Relaxed structures from a DFT study of Ru substituting for Al at the asymmetric 52.2° grain boundary (3 -4 0)/(2 -11 10) (Σ75) in CsCl-type RuAl

They can include metastable forms and reference structures, such as a clean host or a free molecule. Learned potentials proposed many of the starting structures, and made any amorphous part.

A form of the boundary (Al139Ru171), relaxed in r2SCAN:
310
Lattice="8.9491 0 0.0024 -2.983 14.9152 0.0041 1.2808 -2.1682 31.4472" pbc="T T T"
Ru -1.492 7.458 0
Ru 1.494 7.457 0.003
Al 0.007 5.371 0.292
Al 2.985 5.369 0.28
Al 5.965 5.373 0.281
Ru 1.501 3.288 0.629
Ru 4.475 3.289 0.633
Ru 7.456 3.291 0.636
Al 0.002 1.2 0.911
Al 2.985 1.195 0.901
Al 5.961 1.195 0.91
Ru -1.495 14.019 1.178
Ru 1.483 14.014 1.184
Ru 4.474 14.023 1.184
Al -0.007 11.918 1.446
Al 5.963 11.924 1.435
Al 2.975 11.924 1.453
Ru -1.501 9.837 1.804
Ru 1.495 9.837 1.805
Ru 4.479 9.838 1.81
Al 0.005 7.749 2.09
Al 5.964 7.748 2.091
Al 2.998 7.752 2.094
Ru 4.478 5.649 2.377
Ru 7.457 5.643 2.382
Ru 1.511 5.653 2.38
Al 0.015 3.585 2.73
Al 5.952 3.583 2.749
Al 2.991 3.586 2.761
Ru 1.5 1.505 2.994
Ru 4.461 1.502 3.004
Ru 7.448 1.524 2.996
Al 2.965 14.324 3.246
Al -0.015 14.319 3.259
Al 5.963 14.33 3.263
Ru -1.513 12.213 3.523
Ru 1.47 12.209 3.534
Ru 4.479 12.209 3.52
Al 0.001 10.144 3.907
Al 2.986 10.144 3.928
Al 5.97 10.144 3.948
Ru -1.488 8.068 4.183
Ru 1.526 8.062 4.178
Ru 4.489 8.064 4.207
Al 3.019 5.931 4.432
Al 0.022 5.969 4.371
Al 5.963 5.957 4.413
Ru 1.427 3.87 4.905
Ru 4.533 3.876 4.929
Al 0.001 1.769 5.036
Ru 7.48 3.904 4.961
Al 2.976 1.833 5.096
Al 5.937 1.801 5.075
Ru 7.418 -0.282 5.315
Ru 1.494 -0.274 5.368
Ru 4.435 -0.282 5.375
Al -0.067 12.527 5.514
Al 2.972 12.528 5.463
Al 5.958 12.517 5.553
Ru -1.436 10.487 6.098
Ru 4.415 10.462 6.112
Al 0.065 8.415 6.175
Ru 1.5 10.472 6.198
Al 3.008 8.373 6.282
Al 5.965 8.439 6.281
Ru 7.563 6.356 6.449
Ru 1.46 6.24 6.474
Ru 4.541 6.243 6.515
Al 2.921 4.149 6.927
Ru 7.466 2.051 7.203
Ru -0.107 4.226 7.156
Ru 6.181 4.268 7.183
Al 8.878 -0.082 7.282
Ru 1.378 2.092 7.35
Al 5.886 0.034 7.367
Al 2.972 0.13 7.424
Ru 4.509 2.205 7.37
Ru 1.438 12.784 7.515
Ru 4.307 12.796 7.559
Ru -1.479 12.809 7.712
Al 5.973 10.705 8.146
Al 3.024 6.475 8.318
Ru -1.296 8.7 8.334
Al 6.136 6.589 8.41
Ru 1.448 8.545 8.391
Ru 2.858 10.799 8.443
Ru 4.515 8.613 8.479
Ru 0.016 6.377 8.574
Ru 0.243 10.805 8.568
Ru 4.263 4.395 9.185
Ru 6.224 2.759 9.292
Ru 1.136 0.202 9.434
Ru 7.331 0.41 9.381
Ru -0.133 2.636 9.432
Ru 2.685 2.436 9.531
Al 5.646 13.005 9.474
Ru 0.093 13.491 9.497
Ru 2.754 13.283 9.571
Ru 4.613 0.79 9.677
Ru 7.351 5.008 9.999
Al 1.311 4.707 10.051
Ru 2.506 6.981 10.507
Ru 6.555 8.154 10.532
Al 4.939 6.272 10.611
Al 0.081 7.634 10.683
Ru 1.635 9.701 10.717
Al 4.086 8.928 10.908
Ru 5.659 10.913 10.87
Al -0.853 10.237 10.953
Al 3.266 11.601 11.279
Ru 0.771 12.233 11.349
Al -1.73 13.058 11.523
Ru 2.73 0.273 11.553
Ru 6.643 1.581 11.63
Ru 4.706 13.759 11.553
Al 0.174 0.946 11.718
Al 5.184 -0.539 11.758
Al 4.202 2.336 11.842
Ru 1.677 2.981 11.883
Al 8.137 3.666 12.067
Ru 5.636 4.365 12.094
Al 3.118 5.1 12.307
Ru 0.632 5.749 12.344
Al 7.09 6.472 12.467
Ru 4.581 7.211 12.746
Al 2.073 7.921 12.815
Ru -0.401 8.568 12.867
Al 6.112 9.279 12.939
Ru 3.634 9.958 13.104
Ru -1.306 11.328 13.233
Al 1.159 10.574 13.263
Al 5.18 11.996 13.362
Ru 2.668 12.701 13.507
Al 0.172 13.448 13.581
Ru 0.664 -0.757 13.661
Al 7.117 -0.059 13.766
Ru 4.628 0.644 13.818
Al 2.137 1.331 13.898
Ru 8.599 2.018 13.956
Al 6.119 2.711 14.053
Ru 3.607 3.402 14.121
Al 1.125 4.109 14.28
Ru 7.582 4.802 14.362
Al 5.109 5.456 14.486
Ru 2.613 6.191 14.623
Al 0.136 6.858 14.721
Ru 6.604 7.561 14.829
Al 4.112 8.286 15.028
Ru 1.625 8.946 15.099
Al -0.851 9.644 15.194
Ru 5.633 10.34 15.268
Al 3.143 11.014 15.397
Ru 0.644 11.734 15.461
Al -1.825 12.416 15.526
Ru 4.632 13.123 15.634
Al 5.119 -1.079 15.724
Ru 2.624 -0.365 15.813
Al 9.08 0.341 15.921
Ru 6.611 1.023 15.987
Al 4.112 1.743 16.051
Ru 1.622 2.417 16.18
Al 8.106 3.113 16.253
Ru 5.63 3.811 16.349
Al 3.143 4.471 16.42
Ru 0.651 5.196 16.619
Al 7.119 5.9 16.726
Ru 4.642 6.566 16.824
Al 2.147 7.301 16.962
Ru -0.327 7.955 17.086
Al 6.13 8.648 17.168
Ru 3.649 9.356 17.326
Al 1.136 10.046 17.394
Ru -1.344 10.739 17.492
Al 5.118 11.426 17.55
Ru 2.627 12.113 17.63
Al 0.138 12.816 17.681
Ru 6.592 13.514 17.786
Al 7.083 -0.691 17.867
Ru 4.587 0.057 17.941
Al 2.075 0.761 18.085
Ru 8.562 1.429 18.215
Al 6.097 2.184 18.185
Ru 3.621 2.8 18.343
Al 1.143 3.479 18.508
Ru 7.656 4.189 18.58
Al 5.182 4.837 18.632
Ru 2.674 5.546 18.701
Al 0.165 6.286 18.98
Ru 6.623 7.009 19.104
Al 4.137 7.657 19.141
Ru 1.619 8.392 19.353
Al -0.882 9.091 19.381
Ru 5.579 9.777 19.565
Al 3.054 10.421 19.605
Al 7.081 11.812 19.729
Al 2.071 13.296 19.689
Ru 0.613 11.176 19.817
Ru 2.55 -1.002 19.895
Al 8.985 -0.301 19.924
Ru 4.525 12.485 19.895
Ru 6.485 0.525 20.099
Al 3.989 1.156 20.169
Al 8.108 2.52 20.495
Al 3.17 3.829 20.539
Ru 1.596 1.844 20.578
Ru 5.62 3.056 20.73
Al 7.174 5.124 20.765
Al 2.317 6.485 20.836
Ru 0.701 4.603 20.915
Ru 4.75 5.776 20.941
Ru -0.096 7.749 21.448
Al 5.944 8.05 21.396
Ru 2.642 11.967 21.77
Ru 4.502 -0.526 21.877
Ru 4.57 10.322 21.916
Ru 7.162 -0.734 21.95
Al 1.609 -0.248 21.974
Ru 7.389 10.121 22.016
Ru 6.119 12.555 22.013
Ru -0.076 12.347 22.067
Ru 1.031 9.998 22.155
Ru 2.993 8.362 22.263
Ru 7.012 1.953 22.88
Ru 7.239 6.38 22.874
Ru 4.397 1.958 23.005
Ru 2.74 4.144 22.968
Al 1.12 6.168 23.037
Ru 8.551 4.058 23.114
Ru 5.807 4.213 23.057
Al 4.231 6.282 23.129
Al 1.282 2.052 23.302
Ru 8.734 -0.052 23.735
Ru 2.949 -0.038 23.889
Ru 5.818 -0.027 23.933
Al 4.284 12.627 24.024
Ru 2.746 10.553 24.077
Ru 5.877 10.666 24.098
Al 1.369 12.723 24.081
Ru -0.211 10.707 24.244
Al -1.622 12.839 24.166
Ru 1.074 8.489 24.264
Ru 7.362 8.531 24.291
Al 4.335 8.608 24.52
Ru 2.714 6.514 24.932
Ru -0.307 6.402 24.998
Ru 5.795 6.517 24.973
Ru 5.755 2.285 25.25
Al 1.29 4.319 25.166
Al 4.247 4.385 25.165
Ru 2.84 2.295 25.335
Ru 8.691 2.27 25.349
Al 7.19 4.342 25.273
Al 1.298 0.24 25.895
Al 7.322 0.23 25.934
Al 4.283 0.229 25.985
Ru -0.162 13.039 26.132
Ru 2.82 13.04 26.073
Ru 5.761 13.032 26.08
Al 4.279 10.925 26.352
Al 1.318 10.956 26.372
Al 7.254 10.988 26.412
Ru -0.225 8.853 26.486
Ru 2.722 8.881 26.519
Ru 5.828 8.887 26.543
Al 1.292 6.801 27.035
Al 4.236 6.826 27.015
Al 7.233 6.788 27.077
Ru 2.766 4.693 27.241
Ru 5.729 4.695 27.269
Ru 8.743 4.689 27.265
Al 1.285 2.613 27.499
Al 4.269 2.614 27.519
Al 7.255 2.614 27.541
Ru 2.776 0.548 27.928
Ru 5.785 0.548 27.913
Ru 8.768 0.544 27.924
Al 1.292 -1.573 28.185
Al 4.29 -1.566 28.202
Al 7.27 -1.562 28.188
Ru 2.794 11.255 28.443
Ru -0.193 11.233 28.451
Ru 5.756 11.252 28.453
Al 1.303 9.174 28.698
Al 4.264 9.172 28.687
Al 7.24 9.172 28.717
Ru -0.201 7.115 29.066
Ru 2.777 7.108 29.071
Ru 5.744 7.104 29.068
Al 1.291 5.01 29.357
Al 4.257 5.005 29.353
Al 7.25 5.008 29.358
Ru 2.776 2.919 29.638
Ru 5.761 2.92 29.643
Ru 8.756 2.921 29.643
Al 1.292 0.833 30.012
Al 4.28 0.834 29.994
Al 7.262 0.839 30.002
Ru 2.782 -1.266 30.264
Ru 5.773 -1.257 30.264
Ru 8.75 -1.262 30.27
Al 1.294 11.562 30.537
Al 4.271 11.562 30.546
Al 7.253 11.557 30.536
Ru -0.201 9.467 30.812
Ru 2.781 9.468 30.814
Ru 5.754 9.469 30.818
Al 1.29 7.384 31.167
Al 4.27 7.388 31.167
Al 7.249 7.386 31.156
Ru 5.761 5.3 31.445

A form of the boundary (Al139Ru171), relaxed in r2SCAN:
310
Lattice="8.9491 0 0.0052 -2.983 14.9152 0.0012 1.155 -2.2746 31.458" pbc="T T T"
Ru -1.492 7.458 0
Ru 1.512 7.466 0.001
Al 0.009 5.37 0.279
Al 2.983 5.367 0.269
Al 5.963 5.369 0.275
Ru 1.497 3.285 0.623
Ru 4.468 3.284 0.627
Ru 7.46 3.288 0.632
Al 0.001 1.2 0.913
Al 2.978 1.192 0.905
Al 5.961 1.196 0.913
Ru -1.501 14.019 1.18
Ru 1.484 14.016 1.182
Ru 4.474 14.026 1.188
Al -0.011 11.92 1.431
Al 2.989 11.927 1.462
Al 5.957 11.923 1.452
Ru -1.497 9.838 1.811
Ru 1.499 9.845 1.818
Ru 4.48 9.837 1.824
Al 5.968 7.747 2.087
Al 0.011 7.751 2.084
Al 2.999 7.752 2.09
Ru 4.474 5.648 2.367
Ru 7.464 5.639 2.37
Ru 1.511 5.654 2.367
Al 0.013 3.581 2.728
Al 2.981 3.586 2.75
Al 5.951 3.584 2.738
Ru 1.49 1.505 3.003
Ru 4.455 1.516 3.011
Ru 7.441 1.522 3.004
Al 2.96 14.328 3.25
Al -0.016 14.33 3.256
Al 5.953 14.326 3.27
Ru -1.493 12.21 3.523
Ru 1.455 12.207 3.514
Ru 4.478 12.211 3.549
Al 0.007 10.139 3.924
Al 2.997 10.147 3.952
Al 5.976 10.152 3.961
Ru -1.475 8.063 4.174
Ru 1.537 8.066 4.176
Ru 4.495 8.069 4.207
Al 3.012 5.933 4.412
Al 0.038 5.966 4.361
Al 5.966 5.963 4.369
Ru 1.422 3.868 4.909
Ru 4.528 3.896 4.929
Ru 7.463 3.903 4.965
Al -0.028 1.772 5.055
Al 2.967 1.842 5.114
Al 5.927 1.798 5.089
Ru 7.403 -0.306 5.342
Ru 1.481 -0.271 5.359
Ru 4.421 -0.257 5.37
Al 2.891 12.528 5.434
Al -0.05 12.533 5.536
Al 6.029 12.51 5.541
Ru -1.392 10.472 6.135
Al 0.094 8.392 6.172
Al 5.997 8.445 6.245
Ru 1.518 10.45 6.23
Ru 4.438 10.475 6.186
Al 3.024 8.358 6.283
Ru 7.526 6.343 6.421
Ru 1.502 6.218 6.475
Ru 4.605 6.253 6.518
Al 2.943 4.134 6.939
Ru 6.11 4.273 7.135
Ru 7.398 2.068 7.249
Ru -0.116 4.209 7.159
Al 8.856 -0.043 7.299
Ru 1.322 2.089 7.269
Al 5.88 0.03 7.388
Al 2.927 0.1 7.413
Ru 4.492 2.221 7.412
Ru 4.343 12.735 7.453
Ru 1.476 12.805 7.515
Ru -1.514 12.833 7.724
Ru -1.334 8.573 8.269
Al 6.091 10.645 8.265
Al 3.101 6.348 8.368
Ru 1.491 8.515 8.372
Ru 4.605 8.506 8.437
Ru 0.006 6.394 8.504
Ru 6.235 6.454 8.525
Ru 2.877 10.79 8.517
Ru 0.267 10.799 8.615
Ru 6.158 2.832 9.381
Ru 1.078 0.124 9.482
Ru 7.354 0.421 9.503
Al 2.475 2.202 9.46
Ru -0.227 2.682 9.453
Ru 5.496 12.876 9.496
Al 0.14 13.455 9.513
Ru 3.879 4.162 9.639
Ru 2.857 13.274 9.555
Ru 4.626 0.748 9.654
Al 1.246 4.71 10.04
Ru 7.546 4.978 10.119
Ru 2.423 6.927 10.504
Al 4.924 6.194 10.575
Ru 6.424 8.211 10.606
Al -0.05 7.556 10.658
Ru 1.539 9.606 10.705
Al 3.977 8.905 10.855
Al -0.949 10.192 10.884
Ru 5.559 10.931 10.984
Al 3.137 11.542 11.275
Ru 0.696 12.121 11.343
Ru 2.619 0.133 11.543
Al -1.769 12.959 11.476
Ru 4.623 13.713 11.646
Al 5.087 -0.626 11.745
Ru 6.552 1.529 11.7
Al 0.089 0.923 11.757
Al 4.119 2.262 11.813
Ru 1.661 2.94 11.803
Ru 5.619 4.284 12.071
Al 8.103 3.577 12.152
Al 3.079 5.039 12.273
Ru 0.554 5.704 12.342
Al 7.013 6.428 12.499
Ru 4.505 7.15 12.723
Al 2.008 7.86 12.813
Ru -0.468 8.521 12.848
Al 6.03 9.195 13.019
Ru 3.561 9.899 13.101
Al 1.084 10.533 13.235
Ru -1.399 11.26 13.233
Al 5.105 11.922 13.439
Ru 2.628 12.653 13.521
Ru 0.589 -0.815 13.632
Al 0.114 13.37 13.554
Al 7.034 -0.093 13.841
Ru 4.57 0.59 13.814
Al 2.1 1.28 13.852
Ru 8.564 1.956 13.983
Al 6.07 2.66 14.085
Ru 3.582 3.354 14.118
Al 1.102 4.046 14.233
Ru 7.542 4.749 14.389
Al 5.064 5.406 14.478
Ru 2.561 6.125 14.619
Al 0.079 6.815 14.7
Ru 6.538 7.495 14.869
Al 4.046 8.225 15.022
Ru 1.563 8.888 15.092
Al -0.919 9.586 15.178
Ru 5.56 10.278 15.316
Al 3.077 10.959 15.406
Ru 0.58 11.67 15.436
Al -1.891 12.37 15.518
Al 5.061 -1.134 15.729
Ru 4.578 13.071 15.681
Ru 2.561 -0.425 15.776
Al 9.031 0.276 15.939
Ru 6.559 0.977 16.021
Al 4.062 1.688 16.051
Ru 1.579 2.369 16.141
Al 8.058 3.061 16.279
Ru 5.577 3.759 16.366
Al 3.094 4.421 16.435
Ru 0.601 5.152 16.589
Al 7.061 5.832 16.758
Ru 4.579 6.521 16.839
Al 2.075 7.241 16.98
Ru -0.403 7.898 17.069
Al 6.038 8.601 17.225
Ru 3.557 9.293 17.34
Al 1.069 9.987 17.373
Ru -1.425 10.691 17.474
Al 5.039 11.367 17.605
Ru 2.57 12.057 17.644
Al 0.105 12.739 17.617
Ru 6.55 13.462 17.825
Al 7.025 -0.723 17.904
Ru 4.511 -0.006 17.937
Al 2.034 0.725 18.019
Ru 8.538 1.387 18.225
Al 6.055 2.114 18.223
Ru 3.578 2.748 18.356
Al 1.11 3.452 18.439
Ru 7.607 4.126 18.609
Al 5.131 4.787 18.645
Ru 2.635 5.497 18.735
Al 0.126 6.219 18.959
Ru 6.585 6.943 19.116
Al 4.06 7.608 19.185
Al -0.963 9.07 19.305
Ru 1.521 8.362 19.386
Al 3.02 10.384 19.645
Ru 5.479 9.707 19.655
Al -1.899 11.724 19.695
Al 2.053 13.272 19.713
Ru 2.516 -1.067 19.812
Ru 0.587 11.118 19.758
Ru 4.521 12.514 19.915
Al 8.908 -0.312 19.981
Ru 6.443 0.526 20.115
Al 4.003 1.105 20.182
Ru 1.581 1.716 20.474
Al 8.088 2.455 20.574
Al 3.162 3.742 20.603
Ru 5.6 3.041 20.753
Al 7.189 5.091 20.8
Ru 0.716 4.436 20.852
Al 2.215 6.453 20.883
Ru 4.716 5.72 20.953
Ru -0.406 7.668 21.338
Al 5.893 7.937 21.418
Ru 3.26 8.485 21.818
Ru 2.514 11.898 21.804
Al 7 -0.809 21.945
Ru 4.282 -0.627 21.903
Ru 1.644 -0.229 21.962
Ru 7.366 9.965 22.005
Al 4.664 10.445 21.998
Ru -0.214 12.225 21.955
Ru 6.061 12.523 21.976
Ru 0.981 9.815 22.076
Ru 6.873 1.848 22.843
Ru 4.262 1.857 22.941
Ru 0.904 6.193 22.933
Ru 2.534 4.141 23.02
Ru 7.133 6.252 22.954
Ru 5.648 4.131 23.086
Al 4.038 6.299 23.09
Al 1.048 2.002 23.193
Ru 8.474 4.073 23.189
Ru 8.654 -0.186 23.733
Ru 5.663 -0.158 23.943
Ru 2.796 -0.088 24.004
Ru 2.647 10.425 24.046
Al 4.213 12.547 24.045
Al 1.259 12.616 24.07
Ru -0.258 10.579 24.208
Ru 5.817 10.557 24.188
Al -1.717 12.69 24.159
Ru 1.029 8.373 24.322
Ru 7.256 8.438 24.299
Al 4.196 8.513 24.519
Ru 2.534 6.394 24.94
Ru -0.386 6.304 25.036
Ru 5.638 6.428 24.982
Ru 5.622 2.197 25.228
Al 1.143 4.202 25.213
Al 4.116 4.289 25.175
Ru 2.701 2.172 25.272
Ru 8.531 2.175 25.323
Al 7.046 4.254 25.286
Al 1.11 0.137 25.917
Al 7.19 0.114 25.922
Al 4.249 0.119 26.024
Ru 2.719 12.904 26.088
Ru 5.658 12.918 26.098
Ru -0.263 12.953 26.116
Al 4.172 10.805 26.344
Al 1.212 10.849 26.368
Al 7.168 10.875 26.403
Ru -0.323 8.744 26.492
Ru 2.611 8.751 26.529
Ru 5.718 8.778 26.549
Al 4.127 6.713 27.045
Al 1.173 6.684 27.088
Al 7.101 6.681 27.097
Ru 2.644 4.578 27.251
Ru 5.603 4.581 27.282
Ru 8.614 4.584 27.284
Al 1.163 2.495 27.497
Al 4.142 2.5 27.506
Al 7.132 2.508 27.534
Ru 2.661 0.436 27.909
Ru 5.685 0.439 27.944
Ru 8.633 0.437 27.934
Al 1.187 -1.68 28.188
Al 4.18 -1.682 28.208
Al 7.155 -1.684 28.202
Ru 2.684 11.131 28.447
Ru -0.302 11.125 28.453
Ru 5.65 11.142 28.455
Al 1.188 9.063 28.72
Al 4.159 9.061 28.708
Al 7.126 9.066 28.73
Ru -0.324 7.007 29.088
Ru 2.666 6.999 29.091
Ru 5.628 6.993 29.091
Al 1.172 4.9 29.371
Al 4.14 4.894 29.368
Al 7.128 4.895 29.374
Ru 2.659 2.81 29.634
Ru 5.64 2.802 29.64
Ru 8.637 2.809 29.647
Al 1.183 0.723 30.006
Al 4.15 0.72 29.996
Al 7.151 0.726 30.027
Ru 2.665 -1.379 30.27
Ru 5.655 -1.369 30.276
Ru 8.641 -1.372 30.278
Al 7.139 11.446 30.545
Al 1.179 11.451 30.545
Al 4.161 11.455 30.552
Ru -0.321 9.359 30.825
Ru 2.671 9.363 30.831
Ru 5.642 9.361 30.835
Al 1.177 7.277 31.183
Al 4.156 7.279 31.189
Al 7.131 7.276 31.178
Ru 5.627 5.181 31.457
